Relaxed structures: P63/mmc MoSe2(0001) on Fddd Ag2SeO4(001)

3 cells of MoSe2(0001) on 1 of Ag2SeO4(001), with [01-10] along [100]; the film is strained by +4.6% and +3.9% in the plane and −2.2% along its normal. The learned potential PET-MAD placed the film on the substrate, for up to three pairs of terminations. DFT then relaxed up to 6 Å on each side of the interface, with the rest of the substrate held and the rest of the film rigid, and the same atoms of each slab alone.

The interface (14 Ag, 12 Mo, 28 O and 31 Se atoms), relaxed in r2SCAN+rVV10:
85
Lattice="5.9573 0 0 -2.9787 5.1951 0 0 0 60.48" pbc="T T F"
O 0.94 1.032 7.085
O 2.039 4.182 7.082
Se 0 0.008 7.981
Ag 2.904 1.873 8.079
Ag 0.074 3.35 8.074
O 4.977 0.986 8.926
O -2 4.221 8.923
O 2.433 1.611 10.409
O 0.542 3.586 10.411
Ag 4.515 0.735 11.272
Se 1.488 2.599 11.348
Ag -1.539 4.465 11.269
O 0.554 1.604 12.291
O 2.425 3.591 12.291
O 3.914 0.993 13.609
O -0.936 4.202 13.609
Se 2.979 0 14.566
Ag 0 1.893 14.566
Ag 2.979 3.302 14.566
O 2.043 0.993 15.522
O 0.936 4.202 15.522
O -0.554 1.604 16.84
O 3.532 3.591 16.84
Ag 1.489 0.704 17.797
Se -1.489 2.598 17.797
Ag 1.489 4.491 17.797
O 3.532 1.604 18.753
O -0.554 3.591 18.753
O 0.936 0.993 20.072
O 2.043 4.202 20.072
Se 0 0 21.028
Ag 2.979 1.893 21.028
Ag 0 3.302 21.028
O 5.022 0.993 21.984
O -2.043 4.202 21.984
O 2.425 1.604 23.303
O 0.554 3.591 23.303
Ag -1.524 4.476 24.243
Ag 4.45 0.707 24.275
Se 1.479 2.588 24.255
O 0.547 1.588 25.193
O 2.399 3.562 25.229
O -0.892 4.125 26.477
O 3.934 1.008 26.599
Se 0.02 5.117 27.455
Ag 0.004 1.799 27.589
Ag 3.085 3.313 27.589
O 0.999 4.098 28.322
O 1.98 0.822 28.394
Se 0.661 2.277 30.84
Se 3.648 4.006 30.815
Se 3.671 0.574 30.871
Mo -0.318 4.019 32.44
Mo -0.309 0.55 32.456
Mo 2.659 2.29 32.451
Se 3.652 0.554 34.066
Se 0.671 2.291 34.062
Se -2.299 4.014 34.06
Se -0.313 0.555 37.264
Se 2.666 2.286 37.264
Se -0.313 4.018 37.264
Mo 3.656 0.555 38.88
Mo 0.677 2.286 38.88
Mo -2.302 4.018 38.88
Se -0.314 0.554 40.497
Se 2.665 2.286 40.497
Se -0.314 4.018 40.497
Se 3.654 0.551 43.681
Se 0.675 2.283 43.681
Se 3.654 4.015 43.681
Mo -0.314 0.551 45.296
Mo 2.665 2.282 45.296
Mo -0.314 4.014 45.296
Se 3.655 0.549 46.913
Se 0.676 2.281 46.913
Se 3.655 4.012 46.913
Se -0.3 0.556 50.128
Se 2.679 2.288 50.128
Se -0.3 4.019 50.128
Mo 3.667 0.554 51.731
Mo 0.688 2.286 51.731
Mo -2.29 4.018 51.731
Se -0.301 0.555 53.34
Se 2.677 2.287 53.34
Se -0.301 4.018 53.34

The strained slab of P63/mmc MoSe2(0001) alone (12 Mo and 24 Se atoms), relaxed in r2SCAN+rVV10:
36
Lattice="5.9573 0 0 -2.9787 5.1951 0 0 0 35.84" pbc="T T F"
Se 3.639 0.554 6.668
Se 0.66 2.286 6.668
Se 3.639 4.018 6.668
Mo 5.627 0.554 8.278
Mo 2.648 2.286 8.278
Mo -0.33 4.017 8.278
Se 3.639 0.554 9.891
Se 0.661 2.286 9.891
Se 3.639 4.017 9.891
Se 5.639 0.546 13.096
Se 2.66 2.278 13.096
Se -0.319 4.01 13.096
Mo 3.649 0.546 14.712
Mo 0.671 2.278 14.712
Mo 3.65 4.01 14.712
Se 5.637 0.546 16.329
Se 2.659 2.278 16.329
Se -0.32 4.01 16.329
Se 3.648 0.543 19.513
Se 0.669 2.275 19.513
Se 3.648 4.006 19.513
Mo 5.637 0.542 21.128
Mo 2.659 2.274 21.128
Mo -0.32 4.006 21.128
Se 3.649 0.541 22.745
Se 0.67 2.272 22.745
Se 3.649 4.004 22.745
Se -0.306 0.548 25.96
Se 2.673 2.279 25.96
Se -0.306 4.011 25.96
Mo 3.661 0.546 27.564
Mo 0.682 2.277 27.564
Mo -2.297 4.009 27.564
Se -0.307 0.547 29.172
Se 2.671 2.278 29.172
Se -0.307 4.01 29.172
